Relaxed surfaces of HfOs2Ta2W12Nb2 (C2/m)

Miller indices refer to the conventional cell with roughly a = 60.9 Å, b = 3.2 Å, c = 6.4 Å, beta = 93.0°. A slab's termination, or an adsorbate's site, needn't be the most stable one. Unless it was free, the lattice is the bulk crystal's, which may come from another functional.

A (100) slab (4 Hf, 8 Nb, 8 Os, 8 Ta and 48 W atoms), relaxed in r2SCAN with the first 56 atoms held:
76
Lattice="3.1896 0 0 0 12.7722 0 0 0 45.4299" pbc="T T F"
W 1.595 1.598 12.391
W 1.595 4.79 12.382
W 1.595 7.984 12.391
W 1.595 11.176 12.382
W 0 0.014 13.926
W 0 3.18 13.93
W 0 6.4 13.926
W 0 9.566 13.93
W 1.595 1.596 15.556
Nb 1.595 4.791 15.554
W 1.595 7.983 15.556
Nb 1.595 11.177 15.554
W 0 0.017 17.143
W 0 6.403 17.143
W 0 3.18 17.153
W 0 9.566 17.153
W 1.595 1.613 18.719
W 1.595 4.778 18.724
W 1.595 7.999 18.719
W 1.595 11.164 18.724
Nb 0 0.003 20.325
W 0 3.198 20.325
Nb 0 6.389 20.325
W 0 9.584 20.325
W 1.595 1.614 21.935
W 1.595 4.779 21.928
W 1.595 8 21.935
W 1.595 11.165 21.928
W 0 0.017 23.501
W 0 3.182 23.495
W 0 6.403 23.501
W 0 9.568 23.495
W 1.595 1.598 25.105
Nb 1.595 4.793 25.105
W 1.595 7.984 25.105
Nb 1.595 11.179 25.105
W 0 0.018 26.706
W 0 3.182 26.711
W 0 6.404 26.706
W 0 9.569 26.711
W 1.595 1.616 28.276
W 1.595 4.778 28.287
W 1.595 8.002 28.276
W 1.595 11.165 28.287
Nb 0 0.004 29.876
W 0 3.199 29.873
Nb 0 6.39 29.876
W 0 9.585 29.873
W 1.595 1.615 31.5
W 1.595 4.781 31.504
W 1.595 8.002 31.5
W 1.595 11.167 31.504
W 0 0.006 33.048
W 0 3.198 33.039
W 0 6.392 33.048
W 0 9.584 33.039
Hf 0 0.141 7.609
Hf 0 9.439 7.609
Os 1.595 11.176 9.103
Os 1.595 1.515 9.219
Os 1.595 8.065 9.22
Os 1.595 4.789 9.328
Ta 0 3.211 10.639
Ta 0 6.369 10.637
Ta 0 0.002 10.745
Ta 0 9.578 10.747
Ta 1.595 1.598 34.683
Ta 1.595 4.799 34.684
Ta 1.595 8.004 34.789
Ta 1.595 11.165 34.791
Os 0 9.584 36.095
Os 0 0.087 36.216
Os 0 6.311 36.216
Os 0 3.198 36.319
Hf 1.595 1.463 37.82
Hf 1.595 4.934 37.82

A (100) slab (2 Hf, 4 Nb, 4 Os, 4 Ta and 24 W atoms), relaxed in r2SCAN with the first 26 atoms held:
38
Lattice="3.1896 0 0 0 6.3861 0 0 0 43.7707" pbc="T T F"
W 1.595 1.598 12.391
W 1.595 4.79 12.382
W 0 0.014 13.926
W 0 3.18 13.93
W 1.595 1.596 15.556
Nb 1.595 4.791 15.554
W 0 0.017 17.143
W 0 3.18 17.153
W 1.595 1.613 18.719
W 1.595 4.778 18.724
Nb 0 0.003 20.325
W 0 3.198 20.325
W 1.595 1.614 21.935
W 1.595 4.779 21.928
W 0 0.017 23.501
W 0 3.182 23.495
W 1.595 1.598 25.105
Nb 1.595 4.793 25.105
W 0 0.018 26.706
W 0 3.182 26.711
W 1.595 1.616 28.276
W 1.595 4.778 28.287
Nb 0 0.004 29.876
W 0 3.199 29.873
W 1.595 1.615 31.5
W 1.595 4.781 31.504
Hf 0 0.002 7.531
Hf 0 3.193 7.532
Os 1.595 1.598 9.123
Os 1.595 4.79 9.117
Ta 0 3.195 10.74
Ta 0 6.385 10.739
W 0 0.006 33.016
W 0 3.198 33.008
Ta 1.595 1.601 34.737
Ta 1.595 4.796 34.739
Os 0 0.006 36.039
Os 0 3.198 36.034

A (10 0 -1) slab (6 Hf, 12 Nb, 12 Os, 12 Ta and 72 W atoms), relaxed in r2SCAN with the first 38 atoms held:
114
Lattice="3.1896 0 0 1.5948 42.9708 0 0 0 26.4218" pbc="T T F"
W 1.595 13.444 12.022
Os 1.595 17.988 12.042
W 3.19 2.187 12.076
W 1.595 4.443 12.088
W 3.19 6.686 12.07
Nb 1.595 8.949 12.051
W 3.19 11.237 12.056
Ta 3.19 15.737 12.051
Hf 3.19 20.29 12.083
Os 1.595 22.593 12.124
Ta 3.19 24.843 12.116
W 1.595 27.136 12.144
W 3.19 29.344 12.11
Nb 1.595 31.631 12.116
W 3.19 33.895 12.096
W 1.595 36.138 12.079
W 3.19 38.394 12.091
W 1.595 40.645 12.103
W 3.19 42.906 12.063
W 1.595 2.205 14.326
W 3.19 4.446 14.302
W 1.595 6.694 14.309
W 3.19 8.966 14.339
W 1.595 11.196 14.289
Ta 3.19 13.479 14.313
Os 1.595 15.73 14.3
Hf 3.19 18.036 14.344
W 3.19 27.106 14.349
W 1.595 38.415 14.349
W 3.19 40.628 14.34
Nb 1.595 42.905 14.336
Os 1.595 20.342 14.388
Ta 3.19 22.592 14.376
W 1.595 24.875 14.399
W 1.595 29.377 14.38
W 3.19 31.626 14.386
W 1.595 33.866 14.363
Nb 3.19 36.138 14.353
Hf 3.19 24.804 7.416
Nb 1.595 13.447 7.466
Nb 1.595 36.127 7.535
W 3.19 2.181 7.644
W 1.595 4.423 7.602
W 3.19 6.685 7.644
W 1.595 8.939 7.641
W 3.189 15.758 7.646
W 1.596 17.93 7.571
Ta 3.189 20.312 7.552
Ta 3.19 29.315 7.577
W 1.595 40.655 7.633
W 3.19 11.163 7.662
Os 1.595 22.484 7.693
W 1.595 31.656 7.691
W 3.19 33.84 7.707
W 3.19 38.433 7.69
W 3.189 42.895 7.653
Os 1.595 27.13 7.765
W 1.595 2.166 9.811
Nb 3.19 4.434 9.81
W 1.595 6.704 9.799
W 3.19 8.945 9.782
W 1.595 11.214 9.779
W 3.19 13.473 9.794
W 1.595 15.689 9.762
Ta 3.19 18.008 9.771
Os 1.595 20.211 9.777
Hf 3.19 22.579 9.784
Ta 3.189 27.076 9.818
W 3.189 31.597 9.823
W 1.595 33.898 9.844
W 3.19 36.135 9.84
W 1.595 38.359 9.828
Nb 3.19 40.652 9.838
W 1.595 42.925 9.823
Os 1.595 24.865 9.871
W 1.595 29.4 9.871
W 3.19 2.182 16.592
Nb 1.595 4.449 16.577
W 3.19 6.738 16.591
W 1.595 8.915 16.552
Ta 3.19 11.252 16.607
Os 1.595 13.464 16.56
Hf 3.189 15.75 16.644
W 3.19 24.833 16.633
Nb 1.595 27.116 16.629
W 3.19 29.396 16.632
W 1.595 31.627 16.623
W 3.19 33.867 16.613
W 1.595 36.159 16.627
W 3.189 38.41 16.612
W 1.595 40.641 16.609
W 3.189 42.919 16.607
Os 1.594 18.118 16.652
Ta 3.189 20.319 16.664
W 1.594 22.63 16.671
Os 1.595 11.187 18.657
Os 1.594 15.845 18.736
W 3.19 36.105 18.741
W 3.189 40.716 18.747
W 1.594 42.917 18.743
W 1.595 2.207 18.756
W 3.19 4.458 18.782
W 1.596 6.666 18.757
Ta 3.189 9.005 18.846
W 3.189 22.61 18.8
W 1.594 24.884 18.835
W 3.19 27.1 18.823
W 1.595 29.327 18.78
W 1.595 33.921 18.756
Ta 3.19 18.016 18.881
W 1.593 20.404 18.861
Nb 3.189 31.635 18.913
Nb 1.595 38.408 18.904
Hf 3.189 13.524 19.012

A (601) slab (4 Hf, 8 Nb, 8 Os, 8 Ta and 48 W atoms), relaxed in r2SCAN with the first 32 atoms held:
76
Lattice="3.1896 0 0 1.5948 36.8307 0 0 0 26.9099" pbc="T T F"
Hf 3.19 17.988 11.344
W 3.19 6.433 11.515
W 1.595 31.765 11.626
Os 1.595 20.259 11.729
W 1.595 8.634 11.926
W 3.19 33.979 12.03
Ta 3.19 22.47 12.151
W 3.19 10.869 12.318
W 1.595 36.201 12.432
W 1.595 24.727 12.546
W 1.595 13.055 12.776
W 1.595 1.564 12.868
W 3.19 26.887 12.989
Ta 3.19 15.305 13.173
Nb 3.19 3.796 13.296
Nb 1.595 29.139 13.401
Os 1.595 17.513 13.601
W 1.595 6.03 13.721
W 3.19 31.368 13.832
Hf 3.19 19.787 13.983
W 3.19 8.206 14.134
W 1.595 33.544 14.244
Os 1.595 22.061 14.364
Nb 1.595 10.435 14.564
Nb 3.19 35.778 14.67
Ta 3.19 24.27 14.792
W 3.19 12.687 14.977
W 3.19 1.18 15.097
W 1.595 26.519 15.189
W 1.595 14.847 15.42
W 1.595 3.374 15.533
W 3.19 28.705 15.647
W 1.595 9.307 7.777
Ta 3.191 11.719 7.951
Os 1.595 13.805 8.478
Hf 3.19 16.208 8.58
W 3.19 27.891 8.767
W 1.595 29.904 9.096
Nb 1.596 6.927 9.198
Os 1.594 18.434 9.272
Nb 3.189 32.19 9.358
Ta 3.19 20.585 9.537
W 3.19 9.088 9.772
W 1.595 34.44 9.943
W 1.594 22.938 9.972
W 1.595 11.238 10.161
W 3.19 36.593 10.319
W 3.19 25.055 10.375
Ta 3.19 13.553 10.526
W 1.595 27.307 10.746
W 3.189 1.997 10.754
Os 1.595 15.718 10.94
W 1.595 4.221 11.073
W 3.19 29.571 11.219
W 3.189 5.595 15.949
Ta 3.189 17.206 15.857
W 1.595 30.957 16.025
Os 1.595 19.348 16.051
W 1.595 7.779 16.354
W 3.189 33.17 16.46
Hf 3.189 21.571 16.727
W 3.19 9.975 16.754
Os 1.595 23.932 16.838
W 1.594 35.402 16.9
W 1.595 0.762 17.223
W 1.595 12.249 17.219
W 3.189 14.35 17.435
Ta 3.19 26.02 17.422
W 3.189 2.982 17.649
W 1.595 28.385 17.741
W 1.595 5.123 18.041
W 3.189 30.517 18.161
Nb 3.189 7.362 18.623
Nb 1.594 32.654 18.567
W 1.595 9.655 18.877
W 3.19 11.649 19.226

A (60-1) slab (4 Hf, 8 Nb, 8 Os, 8 Ta and 48 W atoms), relaxed in r2SCAN with the first 32 atoms held:
76
Lattice="3.1896 0 0 1.5948 35.137 0 0 0 27.3076" pbc="T T F"
Os 1.595 7.025 11.419
W 1.595 32.757 11.537
W 3.19 23.445 11.662
W 1.595 14.161 11.853
Hf 3.19 4.789 11.973
W 3.19 30.554 12.092
W 1.595 21.271 12.283
W 3.19 11.958 12.408
Os 1.595 2.554 12.526
W 1.595 28.38 12.665
W 3.19 19.092 12.85
W 1.595 9.816 13.031
Ta 3.19 0.381 13.113
W 3.19 26.221 13.264
W 1.595 16.909 13.42
Ta 3.19 7.604 13.595
W 3.19 33.295 13.676
Nb 1.595 24.029 13.859
W 3.19 14.746 14.014
Os 1.595 5.433 14.187
W 1.595 31.171 14.277
W 3.19 21.829 14.449
Nb 1.595 12.564 14.615
Hf 3.19 3.193 14.738
Nb 3.19 28.959 14.86
W 1.595 19.694 15.027
W 3.19 10.352 15.199
Os 1.595 0.953 15.289
W 1.595 26.777 15.462
Nb 3.19 17.494 15.617
W 1.595 8.227 15.8
Ta 1.595 33.919 15.88
W 1.595 13.167 7.76
Ta 3.19 10.784 8.123
Os 1.595 8.74 8.809
Nb 1.595 15.64 8.983
Hf 3.19 6.354 9.087
W 3.19 24.939 9.113
Nb 3.19 32.134 9.451
W 1.595 22.964 9.59
W 3.19 13.546 9.739
Os 1.595 4.198 9.936
W 1.595 29.999 10.014
Nb 3.19 20.667 10.05
W 1.595 11.431 10.286
Ta 3.19 2.062 10.351
W 3.19 27.881 10.54
W 1.595 18.492 10.743
Ta 3.19 9.148 10.83
W 3.19 34.902 10.913
W 1.595 25.669 11.066
W 3.19 16.352 11.233
W 3.19 24.628 16.06
W 1.595 15.324 16.206
Ta 3.19 5.904 16.414
W 3.19 31.696 16.44
W 1.595 22.429 16.607
Os 1.595 3.784 16.77
W 3.19 13.188 16.769
W 1.595 29.591 17.023
W 3.19 20.238 17.211
W 1.595 10.965 17.41
Hf 3.19 1.62 17.617
W 3.19 27.348 17.655
W 3.19 8.88 17.768
W 1.595 18.047 17.814
Os 3.19 34.418 17.887
W 1.595 25.131 18.179
W 3.19 15.908 18.315
W 3.19 23.014 18.698
Ta 1.595 32.374 18.65
W 1.595 13.709 18.865
W 3.19 30.076 19.119
Nb 1.595 20.902 19.27
W 3.19 11.72 19.358
W 1.595 28.088 19.585
